Relaxed surfaces of LiNH2O3 (P21/c)

Miller indices refer to the conventional cell with roughly a = 3.3 Å, b = 14.3 Å, c = 6.4 Å, beta = 105.1°. A slab's termination, or an adsorbate's site, needn't be the most stable one. Unless it was free, the lattice is the bulk crystal's, which may come from another functional.

A (100) slab (32 H, 16 Li, 16 N and 48 O atoms), relaxed in r2SCAN+D4:
112
Lattice="6.3908 0 0 0 14.0803 0 0 0 25.7137" pbc="T T F"
O 5.794 3.093 7.133
O 2.598 3.947 7.133
N 6.171 1.896 7.244
N 2.976 5.144 7.244
O 5.238 1.071 7.295
O 2.042 5.969 7.295
Li 3.784 2.488 7.611
Li 0.589 4.552 7.611
H 1.476 1.441 7.774
H 4.671 5.599 7.774
O 2.324 1.352 8.263
O 5.519 5.688 8.263
H 2.571 7.438 8.267
H 5.767 13.682 8.267
H 2.505 0.388 8.381
H 5.701 6.653 8.381
O 6.214 8.26 8.76
H 3.633 8.455 8.848
H 0.438 12.665 8.848
O 3.019 12.86 8.76
O 2.755 8.051 8.998
N 5.327 9.119 8.985
N 2.132 12.002 8.985
O 5.951 13.069 8.998
O 5.759 10.186 9.483
O 2.564 10.935 9.483
Li 1.412 9.286 9.604
Li 4.607 11.834 9.604
O 4.328 3.05 9.78
O 1.133 3.99 9.78
Li 2.237 2.267 10.015
Li 5.432 4.773 10.015
N 4.78 2.022 10.38
N 1.584 5.018 10.38
O 3.915 1.191 10.689
O 0.72 5.849 10.689
H 0.08 1.601 10.924
H 3.275 5.439 10.924
H 1.172 7.55 11.241
H 4.367 13.57 11.241
O 0.985 1.477 11.285
O 4.181 5.563 11.285
H 1.112 0.513 11.435
H 4.307 6.527 11.435
O 1.278 8.494 11.463
O 4.473 12.626 11.463
H 2.215 8.619 11.745
H 5.411 12.501 11.745
O 4.785 8.154 11.941
O 1.59 12.967 11.941
N 3.903 9.006 12.164
N 0.708 12.114 12.164
Li 6.387 9.366 12.625
O 4.332 10.087 12.646
O 1.137 11.033 12.646
Li 3.192 11.755 12.625
Li 1.125 2.326 13.088
O 3.18 3.047 13.068
O 6.375 3.993 13.068
Li 4.32 4.714 13.088
N 3.609 1.966 13.549
N 0.413 5.074 13.549
O 2.727 1.114 13.773
O 5.922 5.926 13.773
H 5.296 1.579 13.968
H 2.101 5.461 13.968
O 6.234 1.454 14.251
O 3.039 5.586 14.251
H 0.009 7.553 14.279
H 3.204 13.567 14.279
O 0.136 8.517 14.429
O 3.331 12.603 14.429
H 6.34 0.51 14.472
H 3.145 6.53 14.472
H 1.041 8.642 14.79
H 4.237 12.479 14.79
O 3.596 8.231 15.024
O 0.401 12.889 15.024
N 2.732 9.062 15.334
N 5.928 12.058 15.334
Li 5.275 9.307 15.699
Li 2.08 11.813 15.699
O 3.183 10.09 15.933
O 6.379 11.03 15.933
Li 6.1 2.246 16.11
Li 2.905 4.794 16.11
O 1.753 3.145 16.231
O 4.948 3.895 16.231
O 4.756 1.011 16.716
N 2.184 2.079 16.728
N 5.38 4.961 16.728
O 1.561 6.029 16.716
H 3.879 1.415 16.865
H 0.683 5.625 16.865
O 1.297 1.22 16.954
O 4.493 5.82 16.954
H 5.006 7.428 17.333
H 1.811 13.693 17.333
H 4.94 0.398 17.446
H 1.745 6.642 17.446
O 5.188 8.392 17.451
O 1.992 12.728 17.451
H 6.036 8.481 17.94
H 2.84 12.639 17.94
Li 3.727 9.528 18.102
Li 0.532 11.593 18.102
O 2.274 8.111 18.419
O 5.469 13.01 18.419
N 1.341 8.936 18.47
N 4.536 12.184 18.47
O 1.718 10.133 18.581
O 4.913 10.987 18.581

A (100) slab (32 H, 16 Li, 16 N and 48 O atoms), relaxed in r2SCAN+D4:
112
Lattice="6.3908 0 0 0 14.0803 0 0 0 26.8365" pbc="T T F"
H 1.043 1.455 6.89
H 4.239 5.585 6.89
H 2.084 0.435 7.428
H 5.279 6.605 7.428
O 1.808 1.376 7.463
O 5.003 5.664 7.463
O 5.87 8.265 7.615
O 2.675 12.855 7.615
N 4.916 9.052 7.797
N 1.72 12.068 7.797
O 5.288 10.163 8.296
O 2.093 10.957 8.296
Li 0.816 9.556 8.538
Li 4.012 11.565 8.538
Li 2.141 2.307 9.116
O 4.237 3.054 9.122
O 1.042 3.987 9.122
Li 5.336 4.733 9.116
N 4.679 1.948 9.508
N 1.483 5.092 9.508
O 3.797 1.072 9.671
O 0.601 5.968 9.671
H 1.071 7.576 10.007
H 4.266 13.545 10.007
H 0.005 1.635 10.11
H 3.2 5.405 10.11
O 1.221 8.544 10.136
O 4.416 12.577 10.136
O 0.9 1.517 10.5
O 4.096 5.523 10.5
H 2.141 8.663 10.467
H 5.336 12.457 10.467
H 1.065 0.551 10.562
H 4.261 6.49 10.562
O 4.745 8.141 10.854
O 1.549 12.979 10.854
N 3.853 8.999 11.02
N 0.658 12.122 11.02
Li 6.359 9.35 11.489
O 4.274 10.103 11.451
O 1.078 11.018 11.451
Li 3.164 11.77 11.489
Li 1.137 2.328 12.266
O 3.215 3.052 12.257
O 0.02 3.988 12.257
Li 4.332 4.712 12.266
N 3.647 1.95 12.672
N 0.451 5.09 12.672
O 2.76 1.088 12.857
O 5.955 5.952 12.857
H 5.356 1.621 13.222
H 2.16 5.419 13.222
H 0.05 7.573 13.168
H 3.245 13.548 13.168
O 0.209 8.541 13.257
O 3.404 12.579 13.257
O 6.266 1.501 13.58
O 3.07 5.539 13.58
H 1.119 8.662 13.614
H 4.314 12.459 13.614
H 0.034 0.533 13.668
H 3.229 6.507 13.668
O 3.714 8.128 13.98
O 0.519 12.992 13.98
N 2.828 8.991 14.165
N 6.023 12.13 14.165
Li 5.338 9.368 14.571
O 3.26 10.092 14.58
O 0.064 11.028 14.58
Li 2.142 11.752 14.571
Li 0.115 2.31 15.348
Li 3.31 4.73 15.348
O 2.201 3.063 15.386
O 5.396 3.978 15.386
N 2.621 1.959 15.816
N 5.816 5.081 15.816
O 1.73 1.101 15.982
O 4.925 5.939 15.982
H 5.409 7.591 16.274
O 5.574 8.558 16.336
O 2.379 12.563 16.336
H 2.214 13.53 16.274
H 4.334 1.623 16.369
H 1.138 5.417 16.369
O 5.254 1.503 16.7
O 2.058 5.537 16.7
H 0.079 8.675 16.727
H 3.274 12.446 16.727
H 5.403 0.536 16.829
H 2.208 6.504 16.829
O 2.678 8.112 17.165
O 5.873 13.008 17.165
N 1.796 8.988 17.329
N 4.991 12.132 17.329
Li 4.334 9.347 17.72
O 2.237 10.094 17.715
O 5.433 11.027 17.715
Li 1.138 11.773 17.72
Li 5.658 2.516 18.298
Li 2.463 4.525 18.298
O 1.186 3.123 18.54
O 4.382 3.917 18.54
N 1.559 2.012 19.04
N 4.754 5.028 19.04
O 0.605 1.225 19.221
O 3.8 5.815 19.221
H 4.391 7.475 19.409
O 4.667 8.416 19.374
O 1.471 12.704 19.374
H 1.195 13.645 19.409
H 5.431 8.496 19.946
H 2.236 12.625 19.946

A (110) slab (32 H, 16 Li, 16 N and 48 O atoms), relaxed in r2SCAN+D4:
112
Lattice="6.3908 0 0 1.0372 14.4162 0 0 0 27.2368" pbc="T T F"
H 5.556 6.692 6.816
O 6.225 6.646 7.499
H 6.495 7.573 7.696
O 0.674 9.085 8.311
O 4.933 1.717 8.536
N 5.841 2.578 8.531
O 5.422 3.761 8.552
H 6.407 14.385 8.687
N 6.096 9.755 8.755
Li 6.486 5.391 8.917
H 1.077 13.234 8.888
O 6.516 13.435 8.862
H 1.137 2.058 9.035
O 2.231 4.571 8.96
Li 3.454 3.036 9.064
H 2.135 0.854 9.346
N 2.838 12.725 9.261
O 3.682 13.632 9.376
O 1.978 1.818 9.486
N 2.624 5.626 9.509
Li 2.024 10.114 9.454
O 6.461 10.686 9.529
O 3.298 11.567 9.471
O 1.717 6.453 9.746
Li 5.312 12.291 9.766
H 4.339 5.845 10.065
O 5.249 5.832 10.44
H 2.202 7.906 10.46
H 5.436 6.743 10.764
O 2.37 8.804 10.836
H 3.292 8.821 11.185
O 4.219 2.986 11.288
Li 2.063 2.183 11.42
O 5.89 8.238 11.447
N 4.637 1.844 11.642
O 3.753 0.974 11.719
O 5.444 12.699 11.737
O 1.011 3.833 11.807
N 4.976 9.013 11.803
H 5.301 13.665 11.791
Li 5.384 4.555 11.908
H 6.371 12.514 12.005
H 6.331 1.312 12.19
Li 1.077 9.266 12.295
H 0.995 0.129 12.401
N 1.48 4.809 12.447
O 0.845 1.099 12.506
O 5.364 9.988 12.489
N 1.711 12.041 12.463
O 2.584 12.933 12.462
O 2.157 10.888 12.687
O 0.624 5.627 12.837
Li 4.226 11.596 12.811
H 3.186 4.983 13.003
O 4.101 5.008 13.369
H 1.095 7.166 13.54
H 4.258 5.922 13.697
O 1.252 8.08 13.868
H 2.168 8.106 14.234
Li 1.128 1.492 14.426
O 4.73 7.461 14.4
O 3.196 2.2 14.55
O 6.38 3.1 14.748
O 4.508 11.99 14.731
O 2.77 0.155 14.775
N 3.643 1.047 14.774
N 3.873 8.279 14.789
H 4.359 12.959 14.836
Li 4.277 3.823 14.942
H 5.413 11.776 15.047
H 5.374 0.574 15.232
Li 6.361 8.533 15.329
N 0.378 4.075 15.433
O 4.342 9.255 15.43
H 1.09 13.839 15.446
O 6.301 0.39 15.5
O 1.601 12.114 15.518
N 7.107 11.244 15.595
O 5.854 4.85 15.79
Li 3.291 10.905 15.817
O 1.135 10.102 15.949
H 2.061 4.268 16.052
O 2.984 4.284 16.401
H 6.308 6.345 16.473
H 3.151 5.182 16.777
O 6.495 7.256 16.797
H 1.014 7.243 17.172
Li 6.432 0.797 17.471
O 3.637 6.636 17.491
O 5.283 2.402 17.708
N 2.73 7.462 17.728
O 2.055 1.521 17.765
Li 3.329 2.974 17.782
O 3.376 11.27 17.751
H 3.218 12.234 17.89
O 2.709 13.872 17.861
N 2.516 0.363 17.976
Li 1.9 10.052 18.173
H 4.217 11.03 18.202
Li 5.258 7.697 18.32
O 3.123 8.517 18.277
H 5.314 14.271 18.349
O 6.266 14.069 18.375
N 5.648 3.333 18.482
H 6.374 13.119 18.55
O 6.322 9.327 18.685
N 5.903 10.51 18.706
O 6.812 11.371 18.701
O 4.679 4.003 18.926
H 5.25 5.515 19.541
O 5.519 6.442 19.737
H 6.188 6.396 20.421

A (120) slab (32 H, 16 Li, 16 N and 48 O atoms), relaxed in r2SCAN+D4:
112
Lattice="6.3908 0 0 2.0744 15.38 0 0 0 26.2945" pbc="T T F"
O 1.781 10.5 7.263
H 6.077 7.295 7.612
N 7.253 11.153 7.779
O 5.019 2.066 8.549
Li 3.162 11.35 8.49
O 5.949 7.178 8.556
N 5.916 2.92 8.715
O 7.66 11.958 8.7
N 4.05 13.927 8.71
H 5.575 0.355 8.815
O 4.486 12.746 8.77
H 2.327 14.572 8.841
O 5.481 4.077 8.945
O 4.923 14.802 8.881
H 6.334 7.977 8.984
H 3.414 8.929 9.046
H 2.267 1.055 9.127
H 1.226 2.271 9.056
O 7.848 14.856 9.179
Li 3.523 3.283 9.306
Li 6.522 13.45 9.259
O 2.079 1.971 9.442
O 2.269 4.821 9.484
Li 6.469 5.632 9.639
O 3.501 9.726 9.579
O 6.946 9.183 10.034
H 4.424 9.72 9.955
N 2.639 5.725 10.266
O 1.726 6.492 10.648
N 6.04 9.857 10.57
H 4.331 5.837 10.857
Li 2.132 10 11.068
O 5.247 5.767 11.215
O 6.489 13.435 11.289
Li 2.096 1.959 11.413
H 7.434 13.219 11.449
O 4.226 2.803 11.463
O 6.431 10.648 11.456
H 6.371 14.39 11.455
O 3.772 0.746 11.577
N 4.651 1.619 11.632
O 3.241 11.486 11.718
N 2.783 12.661 11.708
H 5.397 6.57 11.763
H 2.153 7.732 11.816
O 3.646 13.54 11.885
H 6.354 0.976 11.992
H 3.083 15.152 12
O 1.036 3.511 12.087
Li 5.274 12.165 12.077
O 0.87 0.712 12.259
Li 5.374 4.201 12.39
O 2.3 8.526 12.38
H 3.216 8.475 12.74
O 5.802 7.875 12.809
N 1.473 4.322 12.939
N 4.918 8.568 13.356
O 6.98 5.015 13.486
H 3.175 4.415 13.555
O 4.091 4.365 13.915
Li 7.408 8.69 13.904
O 5.521 12.178 14.036
Li 1.117 0.725 14.218
O 5.355 9.379 14.208
H 6.428 11.915 14.303
H 5.382 13.119 14.295
O 4.819 14.73 14.41
H 4.237 5.158 14.479
H 0.994 6.321 14.532
N 3.608 0.23 14.586
O 3.15 1.404 14.577
N 1.739 11.272 14.662
O 2.619 12.145 14.718
O 6.351 2.243 14.838
O 2.164 10.087 14.832
H 2.094 13.88 14.839
H 7.422 15.051 14.845
Li 4.295 10.931 14.882
O 8.367 14.835 15.006
O 1.144 7.123 15.08
Li 4.259 2.891 15.227
H 2.06 7.053 15.438
O 4.664 6.399 15.646
N 6.742 3.033 15.725
N 3.752 7.165 16.028
H 1.967 3.171 16.339
O 5.836 3.707 16.261
O 2.89 3.165 16.716
Li 6.313 7.259 16.656
O 4.122 8.069 16.81
O 4.312 10.92 16.852
Li 2.868 9.608 16.988
Li 8.334 14.821 17.036
O 7.008 13.415 17.116
H 2.977 3.962 17.248
H 5.165 10.62 17.238
H 4.124 11.835 17.168
H 6.447 4.914 17.311
O 7.301 8.813 17.349
O 3.542 13.468 17.414
O 1.905 0.144 17.525
H 7.207 12.535 17.479
H 6.138 13.699 17.453
O 5.122 0.932 17.595
N 6.866 9.97 17.579
N 4.416 14.343 17.584
O 6.833 5.713 17.738
O 7.763 10.824 17.746
Li 3.228 1.541 17.805
N 5.529 1.737 18.515
H 6.704 5.595 18.682
O 4.609 2.391 19.031
